Relaxed surfaces of GeTi2 (I4/mcm)

Miller indices refer to the conventional cell with roughly a = 6.2 Å, c = 5.0 Å. A slab's termination, or an adsorbate's site, needn't be the most stable one. Unless it was free, the lattice is the bulk crystal's, which may come from another functional.

A (211) slab (10 Ge and 20 Ti atoms), relaxed in r2SCAN+rVV10:
30
Lattice="5.0398 0 0 1.2428 7.8747 0 0 0 25.594" pbc="T T F"
Ge 2.042 6.798 7.236
Ti 4.448 3.537 7.742
Ti 1.885 1.399 7.951
Ti 4.412 6.498 8.143
Ge 4.437 0.884 8.338
Ti 1.817 4.517 8.403
Ge 3.165 2.699 9.807
Ti 1.969 7.05 10.001
Ti 4.411 5.007 10.296
Ti 0.628 2.256 10.429
Ti 3.067 0.232 10.683
Ge 1.893 4.546 11.014
Ge 5.654 6.368 12.211
Ti 3.25 2.797 12.449
Ti 0.623 0.785 12.664
Ti 3.128 5.899 12.929
Ti 5.541 3.886 13.145
Ge 3.137 0.315 13.383
Ge 1.858 2.137 14.58
Ti 5.724 6.452 14.911
Ti 3.123 4.427 15.165
Ti 4.38 1.676 15.298
Ti 3.025 7.509 15.593
Ge 5.626 3.984 15.787
Ti 1.934 2.167 17.191
Ge 4.354 5.8 17.256
Ti 4.379 0.186 17.451
Ti 1.866 5.285 17.643
Ti 4.343 3.147 17.852
Ge 2.952 7.76 18.358

A (112) slab (10 Ge and 20 Ti atoms), relaxed in r2SCAN+rVV10:
30
Lattice="5.0398 0 0 0 8.7225 0 0 0 24.7678" pbc="T T F"
Ti 1.951 2.181 7.661
Ge 0.603 4.376 7.721
Ge 0.603 8.708 7.721
Ti 3.103 5.091 8.166
Ti 3.103 7.993 8.166
Ti 4.387 2.181 8.806
Ti 0.705 6.542 9.334
Ti 1.927 0.84 10.153
Ti 1.927 3.522 10.153
Ge 4.481 4.386 10.209
Ge 4.481 8.698 10.209
Ti 3.003 6.542 10.788
Ti 4.5 2.181 11.721
Ge 3.141 4.385 12.384
Ti 0.621 5.237 12.384
Ti 0.621 7.847 12.384
Ge 3.141 8.699 12.384
Ti 1.782 2.181 13.047
Ti 3.28 6.542 13.98
Ti 4.356 0.84 14.614
Ti 4.356 3.522 14.614
Ge 1.801 4.386 14.559
Ge 1.801 8.698 14.559
Ti 0.538 6.542 15.434
Ti 1.895 2.181 15.962
Ti 3.18 5.091 16.602
Ti 3.18 7.993 16.602
Ge 0.639 4.376 17.047
Ge 0.639 8.708 17.047
Ti 4.331 2.181 17.107

A (101) slab (8 Ge and 16 Ti atoms), relaxed in r2SCAN+rVV10:
24
Lattice="5.0398 0 0 1.2657 4.8783 0 0 0 29.1466" pbc="T T F"
Ge 0.628 0.488 7.491
Ti 4.349 4.482 7.54
Ti 1.975 2.667 8.259
Ti 4.348 2.136 9.285
Ge 5.754 4.41 9.693
Ti 1.951 0.272 9.997
Ti 1.893 2.624 11.266
Ge 4.42 3.404 11.626
Ti 4.505 0.766 12.048
Ti 1.782 0.184 13.207
Ge 3.146 2.435 13.6
Ti 5.666 3.199 13.974
Ti 4.391 0.683 15.172
Ge 1.871 1.446 15.546
Ti 3.234 3.698 15.939
Ti 5.552 3.115 17.098
Ge 0.597 0.477 17.521
Ti 3.124 1.257 17.881
Ti 3.066 3.61 19.149
Ge 5.568 4.349 19.453
Ti 0.668 1.745 19.861
Ti 3.041 1.214 20.888
Ti 1.934 4.278 21.606
Ge 4.389 3.393 21.656

A (213) slab (16 Ge and 32 Ti atoms), relaxed in r2SCAN+rVV10:
48
Lattice="5.0398 0 0 1.2657 13.2651 0 0 0 26.0674" pbc="T T F"
Ge 0.573 0.127 7.436
Ti 1.935 2.332 7.679
Ti 4.309 12.591 7.758
Ge 0.607 4.507 8.074
Ti 3.103 5.136 8.623
Ti 4.357 2.187 8.781
Ge 5.685 8.803 8.771
Ti 1.956 11.054 8.962
Ti 3.129 8.028 9.062
Ge 5.711 13.106 9.85
Ti 1.901 0.641 9.937
Ti 0.721 6.402 10.005
Ti 4.33 10.828 10.105
Ti 1.926 3.29 10.357
Ge 4.482 4.132 10.539
Ge 4.506 8.405 11.196
Ti 1.957 9.255 11.285
Ti 3.016 6.174 11.433
Ti 4.487 1.741 11.725
Ti 1.879 11.861 11.836
Ge 4.406 12.729 11.963
Ge 3.134 3.808 12.707
Ti 0.614 4.62 12.834
Ti 1.783 1.526 12.997
Ti 4.499 10.298 13.07
Ti 5.668 7.205 13.234
Ge 3.148 8.017 13.361
Ge 3.142 12.361 14.104
Ti 5.669 13.228 14.231
Ti 1.795 10.084 14.343
Ti 3.266 5.65 14.634
Ti 4.325 2.569 14.783
Ge 1.777 3.419 14.871
Ge 1.801 7.692 15.528
Ti 4.357 8.535 15.71
Ti 1.952 0.996 15.962
Ti 0.522 5.423 16.063
Ti 4.381 11.184 16.13
Ge 1.837 11.983 16.217
Ti 3.153 3.796 17.005
Ti 4.327 0.77 17.105
Ge 0.598 3.022 17.297
Ti 1.925 9.638 17.287
Ti 3.179 6.689 17.444
Ge 5.676 7.317 17.994
Ti 3.239 12.499 18.31
Ti 4.347 9.493 18.389
Ge 5.71 11.698 18.632

A (312) slab (14 Ge and 28 Ti atoms), relaxed in r2SCAN+rVV10:
42
Lattice="5.0398 0 0 -0.0229 12.3495 0 0 0 25.1771" pbc="T T F"
Ti 3.117 3.031 7.544
Ti 0.735 4.978 7.686
Ge 0.633 2.213 7.759
Ge 3.298 8.316 7.809
Ti 3.127 5.835 8.509
Ti 0.634 7.857 8.636
Ti 4.389 10.597 8.984
Ti 1.963 0.414 9.177
Ge 1.903 10.04 9.257
Ge 4.495 3.808 9.564
Ti 4.327 1.232 9.971
Ti 1.955 3.239 10.062
Ti 0.656 5.994 10.461
Ti 3.242 8.055 10.575
Ge 3.184 5.401 11.076
Ge 0.63 11.537 11.064
Ti 0.546 8.948 11.423
Ti 3.131 10.964 11.603
Ti 1.882 1.366 11.968
Ti 4.508 3.387 12.153
Ge 4.396 0.751 12.579
Ge 1.886 6.971 12.598
Ti 1.774 4.335 13.024
Ti 4.401 6.356 13.209
Ti 3.129 9.107 13.574
Ti 0.674 11.124 13.754
Ge 3.099 2.321 14.101
Ge 0.59 8.534 14.113
Ti 3.017 12.016 14.603
Ti 0.587 1.728 14.716
Ti 4.328 4.483 15.115
Ti 1.955 6.49 15.206
Ge 1.787 3.914 15.614
Ge 4.356 10.031 15.92
Ti 4.32 7.308 16
Ti 1.871 9.475 16.194
Ti 0.586 12.215 16.541
Ti 3.155 1.887 16.668
Ge 0.61 5.509 17.418
Ge 2.961 11.755 17.368
Ti 0.508 2.744 17.491
Ti 3.166 4.691 17.633

A (314) slab (20 Ge and 40 Ti atoms), relaxed in r2SCAN+rVV10:
60
Lattice="5.0398 0 0 -2.5084 17.9844 0 0 0 25.7174" pbc="T T F"
Ge 0.57 0.184 7.324
Ti 0.536 17.366 7.584
Ti 1.92 2.374 7.732
Ge 0.597 4.533 8.301
Ge 1.887 13.424 8.408
Ti -0.7 12.567 8.653
Ti -1.83 15.702 8.677
Ti 4.351 2.144 8.811
Ti 3.096 5.15 8.901
Ge 0.646 8.785 9.382
Ti 3.14 7.992 9.637
Ge 1.938 17.698 9.706
Ti 1.992 11.003 9.762
Ti 0.548 15.412 9.791
Ti 1.901 0.513 9.859
Ti 0.698 6.291 10.382
Ti 1.926 3.134 10.456
Ge 4.481 3.967 10.704
Ge 0.699 12.981 10.774
Ti -0.695 10.681 10.897
Ti -1.834 13.754 10.912
Ti -1.893 16.329 11.613
Ti 4.49 1.476 11.706
Ti 3.033 5.949 11.789
Ge -0.542 8.195 11.828
Ge 0.637 17.169 11.794
Ti 1.957 9.049 11.912
Ti 1.894 11.593 12.679
Ge 3.133 3.457 12.813
Ti 0.719 14.699 12.775
Ti 1.789 1.16 12.943
Ge -0.625 12.402 12.905
Ti 0.614 4.267 13.038
Ti 0.552 6.81 13.806
Ge 3.05 7.665 13.889
Ti -0.524 9.91 13.929
Ge -0.637 16.675 13.923
Ti -1.981 14.383 14.011
Ti 1.893 17.515 14.104
Ti 4.343 2.105 14.806
Ti 3.203 5.178 14.82
Ge 1.81 2.878 14.944
Ge 3.067 11.892 15.013
Ti 1.81 9.569 15.335
Ti 0.583 12.725 15.262
Ti 1.961 0.447 15.926
Ti 0.608 15.347 15.858
Ti 0.516 4.857 15.956
Ge -1.938 16.146 16.011
Ti -0.631 7.868 16.08
Ge 1.862 7.074 16.336
Ti -0.588 10.71 16.816
Ti -1.842 13.715 16.906
Ti 4.338 0.158 17.04
Ti 3.209 3.293 17.065
Ge 0.621 2.435 17.31
Ge 1.911 11.326 17.416
Ti 0.589 13.485 17.985
Ti -0.536 16.478 18.133
Ge 1.939 15.675 18.394

A (323) slab (18 Ge and 36 Ti atoms), relaxed in r2SCAN+rVV10:
54
Lattice="7.9722 0 0 0.7856 10.0431 0 0 0 24.9192" pbc="T T F"
Ge 4.884 2.409 7.187
Ti 7.099 3.551 7.653
Ge 7.24 6.146 7.708
Ti 5.488 8.25 7.692
Ti 6.247 0.383 8.016
Ti 4.817 5.019 8.073
Ge 1.672 9.665 8.286
Ti 3.287 0.603 8.59
Ti 1.564 5.372 8.809
Ge 3.143 3.21 8.909
Ti 3.184 7.632 9.104
Ti 0.722 2.187 9.33
Ti 8.065 7.887 9.589
Ge 5.646 6.793 9.783
Ti 5.651 2.485 9.856
Ti 7.144 4.693 10.207
Ge 7.225 0.347 10.383
Ti 5.533 9.386 10.374
Ti 4.028 4.996 10.884
Ge 1.629 3.984 11.013
Ti 2.476 9.722 11.044
Ti 3.117 1.864 11.361
Ti 1.493 6.602 11.515
Ge 3.996 7.559 11.59
Ge 5.577 1.136 12.161
Ti 8.055 2.146 12.152
Ti 6.438 6.887 12.302
Ti 7.877 9.038 12.617
Ti 5.475 3.736 12.767
Ge 7.952 4.746 12.759
Ge 2.347 8.366 13.329
Ti 4.85 9.323 13.404
Ti 2.441 4.018 13.558
Ge 3.928 1.898 13.906
Ti 3.867 6.203 13.876
Ti 1.529 0.886 14.035
Ge 6.305 5.535 14.536
Ti 0.81 6.54 14.546
Ti 6.386 1.189 14.713
Ti 7.879 3.397 15.063
Ge 8.669 9.133 15.136
Ti 6.25 8.038 15.33
Ti 4.835 3.695 15.589
Ti 3.159 8.293 15.815
Ge 2.415 2.672 16.01
Ti 3.994 0.51 16.11
Ti 2.27 5.279 16.329
Ge 4.671 6.26 16.633
Ti 0.74 0.863 16.846
Ti 7.282 5.499 16.904
Ti 0.855 7.676 17.227
Ge 7.075 9.779 17.211
Ti 6.43 2.331 17.266
Ge 0.673 3.473 17.732

A (314) slab (20 Ge and 40 Ti atoms), relaxed in r2SCAN+rVV10:
60
Lattice="5.0398 0 0 -2.5084 17.9844 0 0 0 24.6573" pbc="T T F"
Ge 0.591 0.195 7.335
Ge 1.838 9.235 7.398
Ti 0.552 17.381 7.61
Ti 1.965 2.342 7.695
Ti 0.374 7.067 7.84
Ti -0.716 9.982 7.94
Ge 0.617 4.502 8.222
Ge 1.903 13.559 8.349
Ti -0.654 12.78 8.56
Ti -1.806 15.769 8.712
Ti 4.371 2.139 8.813
Ti 3.087 5.283 8.899
Ti 2.006 11.084 9.398
Ti 3.179 7.897 9.471
Ge 0.708 8.797 9.707
Ge 1.938 17.72 9.744
Ti 1.904 0.53 9.89
Ti 0.542 15.456 9.852
Ti 1.91 3.172 10.411
Ti 0.728 6.257 10.488
Ge 4.455 3.98 10.676
Ge 0.707 12.975 10.734
Ti -0.757 10.715 10.811
Ti -1.836 13.807 10.889
Ti -1.882 16.365 11.635
Ti 4.509 1.492 11.696
Ge -0.633 8.194 11.814
Ti 3.028 5.916 11.857
Ge 0.645 17.187 11.868
Ti 1.887 9.034 12.032
Ti 1.887 11.587 12.625
Ge 3.129 3.435 12.79
Ge -0.633 12.427 12.844
Ti 0.747 14.705 12.8
Ti 1.773 1.145 12.961
Ti 0.617 4.256 13.022
Ti 0.57 6.814 13.768
Ti -0.509 9.906 13.847
Ge 3.067 7.646 13.923
Ge -0.681 16.641 13.981
Ti -1.994 14.364 14.169
Ti 1.864 17.45 14.246
Ti 4.379 2.107 14.768
Ti 3.232 5.165 14.805
Ge 1.836 2.901 14.914
Ge 3.066 11.825 14.95
Ti 0.596 12.724 15.186
Ti 1.768 9.537 15.26
Ti 1.912 0.498 15.845
Ti 0.687 15.338 15.758
Ti 0.54 4.852 15.945
Ti -0.611 7.841 16.097
Ge 1.871 7.062 16.308
Ge -1.882 16.12 16.436
Ti -0.55 10.639 16.718
Ti -1.64 13.554 16.817
Ti 4.317 0.295 16.962
Ti 3.222 3.24 17.048
Ge 0.651 2.442 17.322
Ge 1.936 11.386 17.259

A (213) slab (16 Ge and 32 Ti atoms), relaxed in r2SCAN+rVV10:
48
Lattice="5.0398 0 0 1.2657 13.2651 0 0 0 25.4786" pbc="T T F"
Ge 1.844 0.502 7.188
Ti 4.326 1.297 7.677
Ge 1.878 4.87 7.774
Ti 1.596 11.66 7.813
Ti 3.249 7.007 8.045
Ti 4.374 4.11 8.105
Ge 1.884 9.16 8.432
Ti 1.987 2.496 9.037
Ti 4.355 9.968 9.038
Ti 5.657 6.858 9.203
Ti 4.446 12.614 9.359
Ge 0.71 0.25 9.54
Ge 0.706 4.469 10.243
Ti 3.188 5.334 10.33
Ti 4.274 2.258 10.484
Ti 1.997 11.059 10.559
Ti 3.173 7.988 10.719
Ge 5.718 8.812 10.927
Ge 5.66 13.102 11.655
Ti 1.868 0.672 11.857
Ti 4.285 10.82 11.945
Ti 0.739 6.389 12.084
Ti 1.895 3.276 12.243
Ge 4.417 4.124 12.394
Ge 4.397 8.421 13.085
Ti 1.879 9.269 13.236
Ti 3.035 6.156 13.395
Ti 4.529 1.725 13.533
Ti 1.906 11.873 13.621
Ge 4.42 12.708 13.823
Ge 3.096 3.733 14.552
Ti 0.601 4.557 14.759
Ti 1.777 1.486 14.92
Ti 4.54 10.287 14.995
Ti 5.626 7.211 15.149
Ge 3.068 8.076 15.236
Ge 3.064 12.295 15.938
Ti 5.633 13.196 16.12
Ti 3.156 5.687 16.276
Ti 4.458 2.577 16.44
Ti 1.787 10.049 16.441
Ge 1.89 3.385 17.047
Ti 5.565 5.538 17.434
Ti 4.44 8.435 17.373
Ti 2.178 0.884 17.666
Ge 1.896 7.675 17.705
Ti 4.487 11.248 17.801
Ge 1.93 12.043 18.291

A (413) slab (20 Ge and 40 Ti atoms), relaxed in r2SCAN+rVV10:
60
Lattice="5.0398 0 0 -1.2886 17.0471 0 0 0 26.4421" pbc="T T F"
Ge -0.571 16.226 7.229
Ti -0.969 13.77 7.78
Ti 1.828 15.731 8.074
Ge 0.641 11.596 8.228
Ti 1.883 1.299 8.624
Ti 0.394 9.052 8.823
Ge 4.437 0.736 8.88
Ti 4.449 3.43 8.988
Ti 3.072 11.044 9.152
Ge 1.898 6.776 9.291
Ti 1.905 13.625 9.642
Ti 1.815 4.205 9.89
Ti -0.544 15.648 9.916
Ti 4.344 6.186 10.161
Ge -0.582 12.98 10.187
Ti 3.122 8.872 10.661
Ge 3.157 2.065 10.755
Ti 1.757 16.517 10.941
Ti 0.733 10.839 10.962
Ti 0.623 1.456 11.246
Ge 0.631 8.186 11.215
Ti 4.396 4.152 11.823
Ge 3.133 14.41 11.845
Ti 2.995 11.758 12.049
Ti 1.982 6.128 12.091
Ge 1.877 3.477 12.419
Ti 0.597 13.783 12.423
Ge -0.67 9.627 12.893
Ti -0.643 16.459 12.985
Ti 4.267 6.993 13.112
Ti 3.258 1.413 13.33
Ti 1.84 8.994 13.457
Ge 1.867 15.827 13.549
Ge 0.608 4.929 14.023
Ti 0.6 11.671 14.02
Ti 0.503 2.278 14.351
Ti 3.242 13.696 14.393
Ti 3.13 4.254 14.62
Ge 3.104 11.044 14.597
Ge 1.854 0.22 15.228
Ti 1.863 6.95 15.196
Ti -0.56 8.936 15.501
Ti 0.464 14.615 15.48
Ge 4.368 6.341 15.688
Ti 3.115 16.582 15.782
Ti 3.182 2.22 16.281
Ge 1.778 12.473 16.255
Ti 1.741 9.805 16.526
Ti 0.67 4.202 16.553
Ti -0.708 11.829 16.8
Ge 0.588 1.63 17.151
Ti 3.165 14.41 17.29
Ti 3.077 4.976 17.455
Ge 3.088 7.671 17.562
Ti 0.803 16.402 17.619
Ti 0.602 7.107 17.818
Ge 0.556 13.857 18.214
Ti -0.631 9.722 18.368
Ti 2.166 11.683 18.662
Ge 1.768 9.228 19.213

A (413) slab (20 Ge and 40 Ti atoms), relaxed in r2SCAN+rVV10:
60
Lattice="5.0398 0 0 -1.2886 17.0471 0 0 0 25.3238" pbc="T T F"
Ge -0.588 16.206 7.195
Ti 0.578 6.225 7.557
Ge 3.139 5.382 7.693
Ti -0.943 13.745 7.75
Ti 3.252 8.134 7.874
Ti 1.811 15.721 8.041
Ge 0.668 11.54 8.217
Ti 1.864 1.289 8.565
Ge 4.422 0.738 8.832
Ti 0.603 8.945 8.773
Ti 4.471 3.462 8.94
Ti 3.103 10.953 9.091
Ge 1.957 6.809 9.637
Ti 1.886 13.613 9.62
Ti 1.791 4.209 9.809
Ti -0.554 15.63 9.88
Ti 4.456 6.191 10.081
Ge -0.605 12.952 10.147
Ge 3.144 2.077 10.697
Ti 3.156 8.905 10.72
Ti 1.75 16.512 10.895
Ti 0.736 10.891 11.026
Ti 0.607 1.463 11.213
Ge 0.644 8.24 11.291
Ti 4.387 4.154 11.817
Ge 3.127 14.39 11.827
Ti 3.028 11.744 12.042
Ti 1.976 6.151 12.181
Ge 1.864 3.494 12.372
Ti 0.595 13.743 12.391
Ti -0.664 16.459 12.932
Ge -0.644 9.66 12.952
Ti 4.284 7.004 13.142
Ti 3.232 1.411 13.282
Ti 1.872 9 13.507
Ge 1.844 15.812 13.497
Ge 0.576 4.914 14.032
Ti 0.613 11.692 14.111
Ti 0.484 2.264 14.298
Ti 3.221 13.69 14.429
Ti 3.104 4.25 14.604
Ge 3.116 11.077 14.627
Ge 1.824 0.203 15.177
Ti 1.804 6.963 15.243
Ti 0.486 14.572 15.444
Ti -0.571 8.946 15.515
Ge 4.302 6.346 15.687
Ti 3.085 16.589 15.703
Ti 3.156 2.202 16.233
Ti 1.788 9.693 16.384
Ge 1.837 12.417 16.492
Ti 0.616 4.209 16.551
Ti -0.644 11.866 16.759
Ge 0.552 1.615 17.107
Ti 3.16 14.481 17.283
Ti 3.008 5.02 17.45
Ge 3.121 7.773 17.631
Ti 0.875 16.457 17.574
Ti 0.642 6.93 17.767
Ge 0.519 13.996 18.129
